Relaxed surfaces of SrGa2As2 (P63/mmc)

Miller indices refer to the conventional cell with roughly a = 4.1 Å, c = 16.9 Å. A slab's termination, or an adsorbate's site, needn't be the most stable one. Unless it was free, the lattice is the bulk crystal's, which may come from another functional.

A (10-10) slab (12 As, 12 Ga and 6 Sr atoms), relaxed in r2SCAN:
30
Lattice="4.0484 0 0 0 17.1965 0 0 0 27.0866" pbc="T T F"
Ga 2.024 11.693 8.416
Ga 2.024 14.102 8.416
As 0 10.398 8.721
As 0 15.397 8.721
Sr 2.024 0.285 10.031
Sr 2.024 8.313 10.031
Ga 0 11.642 11.131
Ga 0 14.152 11.131
As 0 2.126 11.261
As 0 6.472 11.261
As 2.024 10.663 12.246
As 2.024 15.132 12.246
Ga 2.024 3.055 12.411
Ga 2.024 5.543 12.411
Sr 0 0 13.543
Sr 0 8.598 13.543
Ga 2.024 11.653 14.676
Ga 2.024 14.142 14.676
As 2.024 2.065 14.841
As 2.024 6.533 14.841
As 0 10.725 15.826
As 0 15.07 15.826
Ga 0 3.044 15.956
Ga 0 5.554 15.956
Sr 2.024 8.884 17.055
Sr 2.024 16.911 17.055
As 0 1.8 18.365
As 0 6.798 18.365
Ga 2.024 3.095 18.67
Ga 2.024 5.503 18.67

A (10-11) slab (24 As, 24 Ga and 12 Sr atoms), relaxed in r2SCAN with the first 24 atoms held:
60
Lattice="8.0967 0 0 2.0242 17.5503 0 0 0 27.2253" pbc="T T F"
As 2.024 4.751 11.708
As 6.073 4.751 11.708
Ga 4.048 1.145 12.165
Ga 8.097 1.145 12.165
Ga 4.048 3.545 12.655
Ga 8.097 3.545 12.655
Ga 2.024 9.803 12.738
Ga 6.073 9.803 12.738
Sr 4.048 15.449 12.696
Sr 8.097 15.449 12.696
Ga 2.024 12.203 13.227
Ga 6.073 12.203 13.227
As 4.048 8.597 13.685
As 8.097 8.597 13.685
As 2.024 17.256 14.257
As 6.073 17.256 14.257
Sr 2.024 6.324 14.414
Sr 6.073 6.324 14.414
As 4.048 12.942 14.571
As 8.097 12.942 14.571
As 4.048 4.05 15.143
As 8.097 4.05 15.143
Ga 2.024 0.445 15.601
Ga 6.073 0.445 15.601
As 4.829 14.374 7.787
As 7.319 14.375 7.786
Sr 6.073 16.915 9.106
Sr 2.024 16.118 9.207
Ga 4.188 13.091 9.779
Ga 7.958 13.092 9.778
Ga 4.059 10.636 9.9
Ga 8.086 10.637 9.9
As 2.024 9.242 10.233
As 6.073 9.213 10.244
As 1.964 0.405 10.869
As 6.133 0.404 10.869
Sr 4.047 6.86 10.93
Sr 8.098 6.859 10.928
As 2.024 13.668 11.079
As 6.073 13.675 11.28
Ga 2.024 2.887 16.103
Ga 6.074 2.888 16.107
Ga 4.799 11.192 16.09
Ga 7.35 11.19 16.089
Sr 2.024 14.693 16.133
Ga 4.031 8.898 16.24
Ga 8.118 8.896 16.24
Sr 6.072 14.655 16.154
As 6.075 7.807 17.207
As 2.027 7.913 17.247
As 4.046 16.307 17.761
As 8.097 16.307 17.76
Sr 4.047 5.744 17.892
Sr 8.103 5.745 17.895
Ga 2.023 17.465 18.395
Ga 6.071 17.47 18.376
As 2.027 3.542 18.734
As 6.075 3.542 18.734
Ga 4.052 2.233 18.844
Ga 8.099 2.233 18.841

A (21-30) slab (32 As, 32 Ga and 16 Sr atoms), relaxed in r2SCAN:
80
Lattice="10.711 0 0 0 17.1965 0 0 0 26.4428" pbc="T T F"
As 4.646 10.471 8.043
As 4.646 15.324 8.043
Ga 2.658 11.686 8.356
Ga 2.658 14.108 8.356
Sr 6.825 0.182 8.499
Sr 6.825 8.417 8.499
As 9.126 1.984 8.964
As 9.126 6.614 8.964
As 0.772 10.511 9.386
As 0.772 15.283 9.386
Ga 9.398 11.7 9.502
Ga 9.398 14.095 9.502
Sr 3.071 0.124 9.807
Sr 3.071 8.474 9.807
Ga 0.193 3.098 9.999
Ga 0.193 5.501 9.999
Ga 5.299 11.655 10.179
Ga 5.299 14.14 10.179
As 5.341 2.091 10.293
As 5.341 6.507 10.293
Ga 7.616 3.059 10.714
Ga 7.616 5.539 10.714
As 7.591 10.614 10.69
As 7.591 15.181 10.69
Sr 9.926 0.039 11.205
Sr 9.926 8.559 11.205
Ga 1.56 11.654 11.649
Ga 1.56 14.14 11.649
As 1.56 2.059 11.767
As 1.56 6.54 11.767
Ga 3.926 3.067 12.108
Ga 3.926 5.532 12.108
As 3.856 10.667 12.052
As 3.856 15.128 12.052
Sr 6.099 0.117 12.542
Sr 6.099 8.481 12.542
Ga 8.423 11.661 12.916
Ga 8.423 14.133 12.916
As 8.417 2.138 13.042
As 8.417 6.461 13.042
As 10.709 10.736 13.401
As 10.709 15.059 13.401
Ga 10.704 3.063 13.527
Ga 10.704 5.535 13.527
Sr 2.317 8.715 13.901
Sr 2.317 17.079 13.901
Ga 4.49 11.665 14.335
Ga 4.49 14.13 14.335
As 4.56 2.069 14.391
As 4.56 6.529 14.391
As 6.856 10.657 14.676
As 6.856 15.138 14.676
Ga 6.856 3.056 14.793
Ga 6.856 5.542 14.793
Sr 9.2 8.637 15.238
Sr 9.2 17.158 15.238
Ga 0.8 11.657 15.728
Ga 0.8 14.138 15.728
As 0.825 2.015 15.752
As 0.825 6.583 15.752
As 3.075 10.689 16.15
As 3.075 15.106 16.15
Ga 3.116 3.057 16.264
Ga 3.116 5.542 16.264
Ga 8.223 11.696 16.443
Ga 8.223 14.099 16.443
Sr 5.344 8.722 16.636
Sr 5.344 17.073 16.636
Ga 9.729 3.101 16.94
Ga 9.729 5.497 16.94
As 7.644 1.913 17.057
As 7.644 6.685 17.057
As 10.001 10.582 17.479
As 10.001 15.213 17.479
Sr 1.591 8.78 17.944
Sr 1.591 17.015 17.944
Ga 5.757 3.088 18.087
Ga 5.757 5.51 18.087
As 3.77 1.873 18.4
As 3.77 6.725 18.4

A (20-21) slab (24 As, 24 Ga and 12 Sr atoms), relaxed in r2SCAN with the first 25 atoms held:
60
Lattice="4.0484 0 0 2.0242 34.5713 0 0 0 28.1467" pbc="T T F"
As 4.048 18.705 11.959
As 2.024 10.033 12.25
Sr 2.024 33.86 12.329
As 4.048 23.116 12.409
As 2.024 14.444 12.7
Ga 4.048 28.246 12.932
Sr 4.048 7.843 13.201
Ga 2.024 19.574 13.223
Ga 4.048 30.683 13.18
Ga 2.024 22.01 13.471
As 2.024 1.242 13.703
As 2.024 27.141 13.994
Sr 4.048 16.397 14.073
As 2.024 5.653 14.153
As 2.024 31.552 14.444
Ga 2.024 10.783 14.676
Ga 2.024 13.219 14.924
Sr 4.048 24.951 14.945
Ga 4.048 2.111 14.966
Ga 4.048 4.547 15.215
As 2.024 18.35 15.447
As 4.048 9.677 15.738
Sr 4.048 33.505 15.817
As 2.024 22.761 15.897
As 4.048 14.088 16.187
Ga 2.024 11.421 8.504
As 4.048 10.112 8.683
Ga 2.024 13.806 8.748
Sr 4.048 34.097 8.918
As 4.048 15.057 9.175
Ga 2.024 31.429 9.45
Sr 2.024 7.912 9.705
Ga 2.024 28.966 9.995
As 4.048 1.474 10.095
As 4.048 27.538 10.481
Sr 2.024 17.005 10.622
As 4.048 5.948 10.663
As 4.048 31.879 10.994
Ga 4.048 11.106 11.214
Ga 2.024 2.378 11.298
Sr 2.024 25.207 11.402
Ga 4.048 13.597 11.468
Ga 2.024 4.861 11.655
Ga 2.024 27.78 16.454
Sr 2.024 7.749 16.701
Ga 4.048 19.194 16.681
Ga 2.024 30.523 16.675
Ga 4.048 21.684 16.934
As 4.048 0.746 17.284
Sr 2.024 15.786 17.524
As 4.048 26.813 17.511
As 4.048 5.595 17.73
Ga 2.024 1.959 17.786
As 4.048 30.813 17.938
Ga 2.024 4.328 18.055
Sr 2.024 24.808 18.471
As 4.048 17.726 18.969
Ga 2.024 18.963 19.42
As 4.048 22.652 19.489
Ga 2.024 21.343 19.66

A (20-21) slab (24 As, 24 Ga and 12 Sr atoms), relaxed in r2SCAN with the first 25 atoms held:
60
Lattice="4.0484 0 0 2.0242 34.5713 0 0 0 28.1467" pbc="T T F"
As 4.048 18.705 11.959
As 2.024 10.033 12.25
Sr 2.024 33.86 12.329
As 4.048 23.116 12.409
As 2.024 14.444 12.7
Ga 4.048 28.246 12.932
Sr 4.048 7.843 13.201
Ga 2.024 19.574 13.223
Ga 4.048 30.683 13.18
Ga 2.024 22.01 13.471
As 2.024 1.242 13.703
As 2.024 27.141 13.994
Sr 4.048 16.397 14.073
As 2.024 5.653 14.153
As 2.024 31.552 14.444
Ga 2.024 10.783 14.676
Ga 2.024 13.219 14.924
Sr 4.048 24.951 14.945
Ga 4.048 2.111 14.966
Ga 4.048 4.547 15.215
As 2.024 18.35 15.447
As 4.048 9.677 15.738
Sr 4.048 33.505 15.817
As 2.024 22.761 15.897
As 4.048 14.088 16.187
Ga 2.024 11.426 8.495
As 4.048 10.117 8.683
Ga 2.024 13.808 8.738
Sr 4.048 34.113 8.916
As 4.048 15.056 9.176
Ga 2.024 31.43 9.445
Sr 2.024 7.919 9.703
Ga 2.024 28.967 9.983
As 4.048 1.478 10.098
As 4.048 27.55 10.473
Sr 2.024 17.001 10.617
As 4.048 5.949 10.659
As 4.048 31.875 10.983
Ga 4.048 11.107 11.21
Ga 2.024 2.381 11.305
Sr 2.024 25.219 11.407
Ga 4.048 13.598 11.463
Ga 2.024 4.867 11.656
Ga 2.024 27.823 16.45
Sr 2.024 7.745 16.701
Ga 4.048 19.195 16.684
Ga 2.024 30.498 16.694
Ga 4.048 21.688 16.937
As 4.048 0.749 17.279
Sr 2.024 15.791 17.529
As 4.048 26.833 17.498
As 4.048 5.597 17.731
Ga 2.024 1.961 17.784
As 4.048 30.916 17.93
Ga 2.024 4.328 18.05
Sr 2.024 24.837 18.472
As 4.048 17.734 18.97
Ga 2.024 18.976 19.417
As 4.048 22.665 19.477
Ga 2.024 21.356 19.661
